Relaxed crystal structures

CdAlSbS (P3m1), relaxed in r2SCAN:
{"group": "P3m1", "cell": {"a": 4.276, "c": 6.902}, "sites": [["Cd", "1a", 0, 0, 0], ["Sb", "1a", 0, 0, 0.4016], ["Al", "1b", "1/3", "2/3", 0.5349], ["S", "1b", "1/3", "2/3", 0.8674]]}
